Relaxed point defects in Hg2BeTe3 (Cmc21)

Each is one defect in a periodic cell, named by the atoms that it adds and removes. Nearby atoms may have rearranged, and its site needn't be the most stable one. Unless it was free, the lattice is the bulk crystal's, which may come from another functional.

As in place of one Te atom (AsBe8Hg16Te23, charge +1), relaxed in r2SCAN+rVV10:
48
Lattice="0 7.5959 -7.1945 0 7.5959 7.1945 13.1024 0 0" pbc="T T T"
Te 6.538 8.588 -4.76
Te 4.595 5.198 -4.374
Te 8.522 5.237 -4.431
Te 11.081 8.995 -4.321
Te 1.857 9.09 -4.202
Hg 4.442 10.097 -3.666
Hg 11.023 6.222 -3.616
Hg 2.127 6.355 -3.646
Be 6.547 6.432 -3.647
Be 12.942 10.382 -3.555
Hg 8.56 10.118 -3.515
As 12.762 10.831 -1.316
Te 0.023 2.791 -1.161
Te 6.498 6.581 -1.178
Te 11.281 13.064 -1.021
Te 8.427 2.441 -0.892
Te 1.965 6.134 -0.833
Te 11.148 6.272 -0.807
Te 4.58 10.042 -0.824
Te 4.539 2.315 -0.732
Te 8.515 9.805 -0.745
Te 2.073 13.829 -0.744
Hg 11.315 9.05 -0.165
Be 13.081 4.993 -0.089
Be 6.554 1.149 -0.023
Hg 4.479 5.023 0.006
Hg 8.635 5.166 -0.021
Be 6.481 8.732 -0.046
Hg 8.577 12.487 -0.032
Hg 4.572 12.746 0.016
Be 0.317 12.463 0.064
Hg 2.031 1.299 0.195
Hg 10.891 1.855 0.176
Hg 2.444 8.637 0.233
Te 0.014 4.833 2.365
Te 6.503 8.585 2.43
Te 0.058 12.373 2.471
Te 11.123 9.028 2.72
Te 4.574 5.219 2.818
Te 8.509 5.195 2.788
Te 1.954 9.008 2.916
Be 6.56 6.425 3.54
Hg 11.013 6.366 3.454
Hg 8.629 10.114 3.467
Hg 2.075 6.269 3.634
Be 13.053 10.215 3.56
Hg 4.479 10.11 3.662
Te 6.666 6.598 6.017

As in place of one Te atom (AsBe8Hg16Te23, charge -1), relaxed in r2SCAN+rVV10:
48
Lattice="0 7.5959 -7.1945 0 7.5959 7.1945 13.1024 0 0" pbc="T T T"
Te 6.506 8.617 -4.756
Te 8.525 5.223 -4.383
Te 4.536 5.251 -4.372
Te 11.155 9.007 -4.395
As 1.864 9.078 -4.343
Be 6.54 6.437 -3.669
Hg 2.048 6.625 -3.68
Hg 4.17 9.98 -3.695
Be 0.068 10.2 -3.667
Hg 11.065 6.285 -3.637
Hg 8.627 10.071 -3.621
Te 0.049 2.79 -1.182
Te 6.541 6.586 -1.174
Te 0.049 10.381 -1.178
Te 4.551 2.339 -0.78
Te 8.532 2.371 -0.78
Te 1.983 6.161 -0.835
Te 11.141 6.176 -0.804
Te 4.605 9.983 -0.84
Te 8.536 9.97 -0.791
Te 1.962 13.834 -0.785
Te 11.146 13.762 -0.794
Be 0.02 4.956 -0.069
Be 6.553 8.761 -0.061
Be 0.033 12.546 -0.057
Be 6.549 1.162 -0.044
Hg 11.066 1.3 -0.025
Hg 4.454 5.05 0.012
Hg 8.631 5.092 -0.007
Hg 2.138 8.845 -0.003
Hg 11.057 8.892 -0.022
Hg 4.424 12.663 0.009
Hg 8.629 12.686 -0.01
Hg 2.041 1.316 0.312
Te 0.041 4.786 2.413
Te 6.54 8.6 2.424
Te 0.066 12.396 2.424
Te 4.612 5.166 2.825
Te 8.537 5.211 2.815
Te 1.982 9.003 2.806
Te 11.143 9.015 2.802
Be 6.557 6.431 3.545
Be 0.019 10.237 3.539
Hg 2.129 6.297 3.602
Hg 11.059 6.291 3.577
Hg 4.464 10.146 3.61
Hg 8.628 10.103 3.594
Te 6.538 6.588 6.028

P in place of one Te atom (Be8Hg16PTe23, charge +1), relaxed in r2SCAN+rVV10:
48
Lattice="0 7.5959 -7.1945 0 7.5959 7.1945 13.1024 0 0" pbc="T T T"
Te 6.536 8.589 -4.76
Te 4.595 5.203 -4.37
Te 8.53 5.24 -4.429
Te 11.089 9.015 -4.3
Te 1.835 9.097 -4.168
Hg 2.118 6.356 -3.654
Hg 4.431 10.086 -3.662
Hg 11.039 6.225 -3.627
Be 6.551 6.434 -3.646
Hg 8.553 10.123 -3.514
Be 12.924 10.422 -3.462
P 12.666 10.903 -1.329
Te 0.017 2.793 -1.162
Te 6.493 6.575 -1.177
Te 11.267 13.037 -1.052
Te 8.432 2.456 -0.887
Te 1.985 6.113 -0.835
Te 11.176 6.303 -0.81
Te 4.59 10.045 -0.817
Te 4.521 2.286 -0.721
Te 8.524 9.784 -0.741
Te 2.058 13.81 -0.741
Hg 11.372 9.103 -0.203
Be 13.092 4.993 -0.083
Be 6.559 1.153 -0.022
Hg 4.496 4.99 0.014
Hg 8.657 5.193 -0.038
Be 6.482 8.726 -0.04
Be 0.31 12.39 0.011
Hg 8.55 12.46 -0.027
Hg 4.565 12.755 0.02
Hg 1.996 1.283 0.225
Hg 10.889 1.89 0.205
Hg 2.483 8.602 0.242
Te 0.024 4.83 2.375
Te 6.507 8.59 2.438
Te 0.061 12.365 2.443
Te 11.131 9.034 2.694
Te 4.578 5.213 2.824
Te 8.507 5.195 2.773
Te 1.964 9.012 2.917
Hg 11.013 6.371 3.413
Be 6.563 6.425 3.539
Hg 8.641 10.114 3.468
Hg 2.084 6.278 3.642
Be 13.054 10.218 3.554
Hg 4.484 10.118 3.674
Te 6.667 6.599 6.019

P in place of one Te atom (Be16Hg32PTe47, charge -1), relaxed in r2SCAN+rVV10:
96
Lattice="13.1024 -7.5959 0 -13.1024 -7.5959 0 0 -7.5959 -14.389" pbc="T T T"
Hg -8.638 -17.7 -14.383
Hg -4.479 -17.699 -14.378
Hg 4.479 -17.7 -14.382
Hg 8.639 -17.698 -14.38
Hg -2.068 -13.899 -14.38
Hg 2.066 -13.895 -14.377
Hg -2.039 -21.493 -14.305
Hg 2.037 -21.492 -14.303
Te -0.001 -18.023 -11.951
Te -6.554 -14.198 -11.974
Te 6.553 -14.2 -11.974
Te 0 -10.387 -11.957
Te -4.574 -17.596 -11.564
Te 4.575 -17.594 -11.574
Te -1.98 -13.78 -11.572
Te 1.984 -13.781 -11.564
Te -4.555 -9.98 -11.566
Te 4.557 -9.976 -11.573
Te -11.149 -13.766 -11.499
Te 11.153 -13.764 -11.507
Be -6.551 -16.38 -10.85
Be 6.554 -16.382 -10.851
Hg -2.057 -16.491 -10.786
Hg 2.059 -16.495 -10.789
Hg -4.491 -12.691 -10.775
Hg 4.497 -12.686 -10.773
Be 0.002 -12.571 -10.843
Hg -8.614 -12.702 -10.738
Hg 8.617 -12.707 -10.742
Hg -2.055 -8.883 -10.718
Hg 2.057 -8.886 -10.718
Be 0.002 -20.132 -10.605
P 0 -4.65 -8.45
Te 0 -12.362 -8.372
Te -6.552 -8.592 -8.373
Te 6.552 -8.59 -8.374
Te -1.966 -16.645 -7.986
Te 1.967 -16.644 -7.981
Te -4.555 -12.785 -7.959
Te 4.562 -12.787 -7.962
Te -8.549 -12.854 -7.941
Te 8.554 -12.853 -7.935
Te -1.949 -8.903 -7.919
Te 1.949 -8.899 -7.913
Be -0.002 -17.988 -7.375
Hg -1.769 -6.03 -7.417
Hg 1.772 -6.025 -7.414
Be -6.538 -14.007 -7.237
Be 6.541 -14.009 -7.235
Hg -2.045 -13.931 -7.21
Hg 2.05 -13.93 -7.207
Be -0.001 -10.183 -7.237
Hg -8.612 -10.135 -7.225
Hg -4.439 -10.06 -7.192
Hg 4.439 -10.059 -7.195
Hg 8.61 -10.134 -7.22
Te -0.001 -10.422 -4.755
Te -6.549 -6.608 -4.755
Te 6.548 -6.608 -4.756
Te -0.001 -2.859 -4.825
Te -1.948 -6.188 -4.502
Te 1.949 -6.189 -4.494
Te -1.974 -13.802 -4.392
Te 1.975 -13.804 -4.385
Te -8.533 -9.992 -4.399
Te -4.568 -9.992 -4.37
Te 4.567 -9.99 -4.376
Te 8.533 -9.994 -4.391
Hg -4.474 -12.699 -3.588
Hg 4.474 -12.696 -3.586
Be 0.001 -12.602 -3.643
Hg -11.06 -8.928 -3.626
Hg -2.057 -8.853 -3.614
Hg 2.058 -8.857 -3.614
Hg 11.061 -8.924 -3.625
Be -6.555 -8.798 -3.648
Be 6.556 -8.797 -3.649
Hg -4.415 -5.113 -3.63
Hg 4.416 -5.109 -3.629
Be 0 -5.012 -3.649
Te -0.001 -12.389 -1.163
Te -6.556 -8.595 -1.169
Te 6.556 -8.595 -1.169
Te -0.001 -4.779 -1.173
Te -4.548 -12.812 -0.772
Te 4.549 -12.815 -0.775
Te -11.128 -8.985 -0.794
Te -1.975 -9.005 -0.796
Te 1.979 -9 -0.791
Te 11.132 -8.988 -0.799
Te -4.57 -5.206 -0.802
Te 4.571 -5.208 -0.807
Be -6.556 -6.404 -0.061
Be 6.554 -6.404 -0.061
Be 0.001 -10.208 -0.042
Be 0 -2.595 -0.047

Bi in place of one Te atom (Be8BiHg16Te23, charge +1), relaxed in r2SCAN+rVV10:
48
Lattice="0 7.5959 -7.1945 0 7.5959 7.1945 13.1024 0 0" pbc="T T T"
Te 6.519 8.579 -4.78
Te 4.598 5.213 -4.435
Te 8.521 5.184 -4.399
Te 10.999 8.998 -4.443
Bi 1.781 9.009 -4.323
Hg 4.292 9.988 -3.703
Hg 10.987 6.3 -3.606
Be 6.56 6.419 -3.647
Hg 8.53 10.104 -3.6
Hg 2.137 6.185 -3.54
Be 12.79 10.248 -3.519
Te 0.032 2.801 -1.209
Te 6.553 6.604 -1.179
Te 13.084 10.406 -1.114
Te 4.558 2.358 -0.819
Te 8.511 2.38 -0.811
Te 1.996 6.175 -0.751
Te 11.136 6.161 -0.795
Te 4.639 9.989 -0.838
Te 8.525 9.979 -0.797
Te 1.977 13.801 -0.835
Te 11.134 13.778 -0.801
Be 6.547 1.175 -0.058
Hg 11.031 1.329 -0.093
Be 0.01 4.95 -0.06
Hg 4.443 12.673 -0.064
Hg 4.519 5.044 -0.002
Hg 8.618 5.081 -0.019
Be 6.57 8.768 -0.03
Hg 2.173 8.908 -0.046
Hg 11.004 8.861 -0.035
Be 0.026 12.613 -0.045
Hg 8.625 12.688 -0.015
Hg 2.059 1.284 0.14
Te 0.076 4.714 2.428
Te 6.528 8.581 2.426
Te -0.001 12.415 2.419
Te 4.629 5.169 2.807
Te 8.553 5.216 2.795
Te 1.954 9.009 2.768
Te 11.143 9 2.776
Be 13.093 10.213 3.546
Hg 2.152 6.3 3.555
Hg 11.053 6.288 3.587
Be 6.573 6.413 3.556
Hg 4.436 10.081 3.587
Hg 8.619 10.063 3.573
Te 6.555 6.595 6.018

Bi in place of one Te atom (Be8BiHg16Te23, charge +3), relaxed in r2SCAN+rVV10:
48
Lattice="0 7.5959 -7.1945 0 7.5959 7.1945 13.1024 0 0" pbc="T T T"
Te 6.628 8.523 -4.824
Te 11.41 8.869 -4.511
Te 4.591 5.224 -4.423
Te 8.503 5.16 -4.44
Bi 1.365 8.895 -4.371
Hg 2.122 6.158 -3.557
Be 6.569 6.386 -3.628
Hg 10.932 6.169 -3.537
Hg 8.424 10.246 -3.5
Hg 4.914 10.297 -3.533
Be 12.62 10.57 -3.354
Te 0.038 2.804 -1.218
Te 6.567 6.605 -1.188
Te 13.085 10.471 -1.042
Te 4.551 2.341 -0.798
Te 8.48 2.396 -0.83
Te 1.995 6.128 -0.775
Te 11.143 6.156 -0.764
Te 8.574 9.942 -0.771
Te 4.549 9.954 -0.816
Te 11.138 13.794 -0.766
Te 2.007 13.821 -0.745
Hg 10.982 1.378 -0.209
Be 6.544 1.144 -0.099
Be 0.01 4.94 -0.065
Hg 4.537 5.044 -0.082
Hg 8.624 5.083 -0.05
Be 6.552 8.768 -0.066
Hg 8.637 12.678 -0.06
Hg 2.068 8.797 -0.016
Hg 11.076 8.825 -0.002
Be 0.036 12.669 0.019
Hg 4.496 12.677 -0.047
Hg 2.084 1.353 0.131
Te 0.086 4.799 2.436
Te 6.556 8.596 2.402
Te 13.083 12.387 2.446
Te 4.549 5.256 2.737
Te 8.587 5.248 2.755
Te 2.006 9.02 2.772
Te 11.174 9.01 2.783
Be 6.562 6.412 3.504
Hg 4.488 10.09 3.587
Hg 8.649 10.065 3.558
Be 0.039 10.186 3.552
Hg 11.059 6.337 3.661
Hg 2.089 6.365 3.686
Te 6.569 6.573 5.976

Bi in place of one Te atom (Be8BiHg16Te23, atomic moments summing to 0.7 μB), loosely relaxed in r2SCAN+rVV10:
48
Lattice="0 7.5959 -7.1945 0 7.5959 7.1945 13.1024 0 0" pbc="T T T"
Te 6.524 8.596 -4.778
Te 4.59 5.222 -4.401
Te 8.531 5.232 -4.388
Te 11.052 9.017 -4.423
Bi 1.824 9.056 -4.322
Be 6.555 6.442 -3.652
Hg 4.322 10.043 -3.676
Hg 2.114 6.318 -3.566
Hg 11.04 6.308 -3.613
Hg 8.565 10.095 -3.612
Be 12.865 10.303 -3.551
Te 0.03 2.815 -1.213
Te 6.552 6.613 -1.177
Te 0.005 10.404 -1.124
Te 4.579 2.359 -0.821
Te 8.528 2.391 -0.785
Te 1.992 6.153 -0.752
Te 11.138 6.185 -0.799
Te 4.635 9.997 -0.815
Te 8.531 9.987 -0.797
Te 1.978 13.804 -0.825
Te 11.14 13.785 -0.785
Be 6.558 1.171 -0.057
Hg 11.057 1.329 -0.066
Be 13.101 4.957 -0.058
Hg 4.514 5.041 0.01
Hg 8.624 5.099 -0.007
Be 6.574 8.774 -0.036
Hg 2.17 8.872 -0.034
Hg 11.022 8.884 -0.015
Be 0.03 12.593 -0.049
Hg 4.443 12.683 -0.023
Hg 8.629 12.689 -0.007
Hg 2.064 1.307 0.143
Te 0.021 4.789 2.429
Te 6.563 8.605 2.428
Te 0.022 12.408 2.415
Te 4.628 5.213 2.816
Te 8.538 5.218 2.811
Te 1.964 9.018 2.781
Te 11.128 9.029 2.795
Be 13.096 10.233 3.531
Hg 2.132 6.306 3.569
Hg 11.023 6.327 3.601
Be 6.577 6.448 3.555
Hg 4.462 10.101 3.576
Hg 8.618 10.13 3.601
Te 6.555 6.598 6.023

Bi in place of one Te atom (Be8BiHg16Te23, charge +2, atomic moments summing to 0.7 μB), relaxed in r2SCAN+rVV10:
48
Lattice="0 7.5959 -7.1945 0 7.5959 7.1945 13.1024 0 0" pbc="T T T"
Te 6.6 8.534 -4.824
Te 11.539 8.852 -4.486
Te 4.59 5.211 -4.412
Te 8.506 5.189 -4.434
Bi 1.502 8.933 -4.33
Hg 10.983 6.139 -3.562
Hg 2.105 6.206 -3.584
Be 6.558 6.395 -3.637
Hg 8.404 10.239 -3.499
Hg 4.887 10.311 -3.518
Be 12.783 10.588 -3.41
Te 0.042 2.803 -1.229
Te 6.557 6.593 -1.189
Te 13.081 10.461 -1.055
Te 4.564 2.328 -0.814
Te 8.509 2.379 -0.8
Te 1.998 6.112 -0.782
Te 11.135 6.159 -0.785
Te 4.53 9.945 -0.805
Te 8.56 9.933 -0.772
Te 1.989 13.821 -0.747
Te 11.128 13.797 -0.748
Be 6.552 1.138 -0.108
Hg 11.026 1.37 -0.137
Be 0.002 4.941 -0.085
Hg 4.527 5.015 -0.08
Hg 8.623 5.077 -0.055
Be 6.536 8.752 -0.078
Hg 8.629 12.669 -0.057
Hg 2.029 8.777 -0.016
Hg 11.073 8.823 0.012
Be 0.023 12.635 0.002
Hg 4.468 12.677 -0.036
Hg 2.078 1.365 0.145
Te 0.019 4.888 2.414
Te 6.557 8.587 2.397
Te 0.005 12.351 2.431
Te 4.533 5.263 2.736
Te 8.57 5.236 2.754
Te 1.999 9.015 2.772
Te 11.126 9.024 2.797
Be 6.556 6.407 3.502
Be 0.018 10.182 3.528
Hg 4.486 10.094 3.576
Hg 8.613 10.098 3.584
Hg 2.063 6.365 3.689
Hg 11.028 6.364 3.674
Te 6.556 6.566 5.978

Bi in place of one Te atom (Be16BiHg32Te47, charge -1), loosely relaxed in r2SCAN+rVV10:
96
Lattice="13.1024 -7.5959 0 -13.1024 -7.5959 0 0 -7.5959 -14.389" pbc="T T T"
Hg -8.655 -17.679 -14.367
Hg -4.504 -17.692 -14.37
Hg 8.613 -17.685 -14.375
Hg -2.071 -13.893 -14.386
Hg 2.069 -13.904 -14.378
Hg 4.485 -17.734 -14.35
Hg 2.046 -21.496 -14.227
Te -0.032 -17.953 -11.965
Te -6.542 -14.193 -11.973
Te 6.523 -14.192 -11.98
Te 0.024 -10.429 -11.972
Te -4.581 -17.582 -11.556
Te 1.969 -13.794 -11.566
Te 11.061 -13.78 -11.583
Te -1.991 -13.748 -11.576
Te -4.571 -9.967 -11.561
Te 4.565 -9.99 -11.56
Te 4.612 -17.596 -11.546
Bi -11.278 -13.676 -11.483
Be -6.559 -16.372 -10.855
Hg -8.739 -12.767 -10.861
Be -0.202 -20.058 -10.757
Hg 2.108 -16.511 -10.799
Hg -2.093 -16.434 -10.798
Be 6.553 -16.352 -10.846
Hg -4.511 -12.674 -10.793
Hg 4.47 -12.676 -10.788
Hg 8.573 -12.691 -10.793
Be -0.002 -12.58 -10.839
Hg -2.028 -8.907 -10.806
Hg 2.064 -8.765 -10.848
Te -0.003 -12.382 -8.362
Te -6.565 -8.583 -8.367
Te 6.535 -8.583 -8.368
Te -0.02 -4.78 -8.308
Te -1.988 -16.595 -7.981
Te 1.967 -16.6 -7.976
Te -8.496 -12.794 -7.999
Te -4.583 -12.795 -7.977
Te 4.568 -12.801 -7.977
Te 8.51 -12.795 -7.977
Te -1.977 -8.994 -7.984
Te 1.963 -9.031 -7.99
Be -0.018 -17.789 -7.223
Be -6.557 -14.002 -7.229
Be 6.539 -14.005 -7.243
Hg -2.08 -13.893 -7.2
Hg 2.065 -13.901 -7.176
Be -0.005 -10.202 -7.231
Hg -8.634 -10.116 -7.195
Hg -4.485 -10.089 -7.201
Hg 4.456 -10.094 -7.19
Hg 8.603 -10.09 -7.194
Hg -2.096 -6.298 -7.167
Hg 2.123 -6.329 -7.225
Te -0.005 -10.395 -4.765
Te -6.561 -6.605 -4.772
Te 6.547 -6.604 -4.758
Te -0.009 -2.796 -4.759
Te -1.987 -13.784 -4.387
Te 1.973 -13.78 -4.371
Te -8.537 -9.978 -4.385
Te -4.585 -9.985 -4.383
Te 4.572 -9.983 -4.379
Te 8.525 -9.981 -4.374
Te -1.988 -6.191 -4.359
Te 1.967 -6.185 -4.393
Be -0.017 -12.571 -3.654
Hg -4.487 -12.684 -3.583
Hg 4.488 -12.678 -3.577
Hg -11.038 -8.891 -3.582
Hg -2.078 -8.898 -3.583
Hg 2.07 -8.88 -3.581
Hg 11.03 -8.883 -3.565
Be -6.559 -8.781 -3.644
Be 6.548 -8.781 -3.639
Hg -4.499 -5.088 -3.59
Hg 4.467 -5.084 -3.597
Be -0.003 -4.982 -3.648
Te 0.023 -12.375 -1.208
Te -6.565 -8.585 -1.173
Te 6.535 -8.59 -1.17
Te 0 -4.794 -1.177
Te -4.577 -12.8 -0.773
Te 4.561 -12.825 -0.79
Te -11.139 -8.987 -0.798
Te -1.994 -9.001 -0.776
Te 1.979 -9.013 -0.768
Te 11.128 -8.995 -0.762
Te -4.574 -5.196 -0.779
Te 4.566 -5.195 -0.787
Be -0.018 -10.216 -0.066
Be -6.553 -6.401 -0.053
Be 6.539 -6.407 -0.062
Be 0.008 -2.62 -0.05
Hg -2.031 -13.861 -0.019
